Relaxed structures: Fm-3m Ca(110) on F-43m AlP(110)

2 cells of Ca(110) on 2 of AlP(110), with [1-12] along [1-1-2]; the film is strained by −1.7% and −1.7% in the plane and +0.9% along its normal. The learned potential PET-MAD placed the film on the substrate, for up to three pairs of terminations. DFT then relaxed up to 6 Å on each side of the interface, with the rest of the substrate held and the rest of the film rigid, and the same atoms of each slab alone.

The interface (Al20Ca12P20), relaxed in r2SCAN+rVV10:
52
Lattice="3.8633 5.4636 0 -3.8633 5.4636 0 0 0 43.2" pbc="T T F"
P -0.005 1.223 7.391
P -0.005 6.686 7.391
Al -1.936 7.79 7.999
Al 1.927 7.79 7.999
Al -0.001 0.003 9.413
Al -0.001 5.466 9.413
P -1.934 4.099 9.508
P 1.93 4.099 9.508
P 0 1.342 11.406
P 0 6.806 11.406
Al -1.93 8.181 11.445
Al 1.933 8.181 11.445
Al 0 0 13.353
P -1.932 4.098 13.353
P 1.932 4.098 13.353
Al 0 5.464 13.353
P 0 1.366 15.285
Al -1.932 2.732 15.285
Al 1.932 2.732 15.285
P 0 6.83 15.285
Al 0 0 17.216
P -1.932 4.098 17.216
P 1.932 4.098 17.216
Al 0 5.464 17.216
P 0 1.366 19.148
Al -1.932 2.732 19.148
Al 1.932 2.732 19.148
P 0 6.83 19.148
P -1.934 4.096 21.073
P 1.929 4.095 21.073
Al -0.003 5.458 21.082
Al -0.003 10.921 21.082
P -0.006 1.351 23.023
P -0.006 6.815 23.023
Al -1.937 8.178 22.987
Al 1.926 8.178 22.987
P -1.941 4.064 24.914
P 1.923 4.063 24.914
Al -0.01 0.014 25.002
Al -0.009 5.478 25.002
Ca -0.009 2.672 26.384
Ca -0.009 8.136 26.385
Ca -1.953 5.329 27.852
Ca 1.911 5.329 27.852
Ca -0.079 2.586 30.05
Ca -0.079 8.05 30.051
Ca -2.04 5.327 31.988
Ca 1.824 5.327 31.988
Ca -0.114 2.589 33.932
Ca -0.114 8.053 33.932
Ca -2.05 5.321 35.86
Ca 1.813 5.321 35.86

The strained slab of Fm-3m Ca(110) alone (Ca12), relaxed in r2SCAN+rVV10:
12
Lattice="3.8633 5.4636 0 -3.8633 5.4636 0 0 0 23.04" pbc="T T F"
Ca -0.162 2.54 6.668
Ca -0.164 8 6.667
Ca -2.091 5.273 8.582
Ca 1.774 5.27 8.583
Ca -0.153 2.546 10.51
Ca -0.152 8.009 10.51
Ca -2.087 5.279 12.502
Ca 1.776 5.279 12.502
Ca -0.162 2.54 14.445
Ca -0.162 8.004 14.445
Ca -2.097 5.272 16.373
Ca 1.766 5.272 16.373
